Crystal record: K9Te3HF2 (P-3m1)

K9Te3HF2 was built from K3TeF (Pm-3m; itself a randomly generated crystal) by replacing 33.3% of the F by H in an ordered pattern.

Method
We optimised the atoms and lattice with plane-wave PBEsol in GPAW, keeping the symmetry. We then ran the hybrid PBE0 (VASP) on the result. For comparison we relaxed it with the machine-learned potential PET-MAD-S 1.6.

Computing times, on virtual CPUs of a shared server
Method | k-points | One run
PBEsol (GPAW) | 4×4×3 | 5.5 min on 4 CPUs
PBE0 (VASP) | 2×2×2 | not given
PET-MAD-S 1.6 | n/a | under 1 s on 1 CPU
One run is the wall time to compute the 15-atom cell from scratch, at fixed geometry with those k-points, plus any analysis of its bands, orbitals and charges, which differs between methods.

Spin-orbit coupling is left out of the properties listed below, though the crystal holds Te.

Structure
The crystal is trigonal (P-3m1). Its primitive cell in extended XYZ format, in Å:
15
Lattice="-5.2375 0 5.2375 0 -5.2375 5.2375 5.2371 5.2371 5.2371" pbc="T T T"
H 0 0 0
F 0.011 0.011 5.248
F -0.011 -0.011 10.464
K 2.589 -0.003 10.472
K -2.59 0.003 5.24
K 2.619 0 5.237
K -0.003 2.589 10.472
K 0.003 -2.59 5.24
K 0 2.619 5.237
K 0.003 0.003 2.648
K 0 0 7.856
K -0.003 -0.003 13.064
Te 2.617 2.617 7.855
Te -2.618 -2.618 7.857
Te 2.619 2.619 2.619

Properties
Property | Method and value
Band gap (eV) | PBEsol gives 2.76, PBE0 gives 4.41
Formation energy (eV/atom) | PBEsol gives −1.377, PET-MAD-S 1.6 gives −1.610
Volume per atom (Å³) | PBEsol gives 28.73, PET-MAD-S 1.6 gives 29.08
Bulk modulus (GPa) | PET-MAD-S 1.6 gives 21

In PBEsol the gap is direct in this ordered cell; the valence edge is mainly Te p; the conduction edge is mainly Te s and K s.

Stability
At 0 K, PET-MAD-S 1.6 finds no imaginary vibration in a supercell of 60 atoms.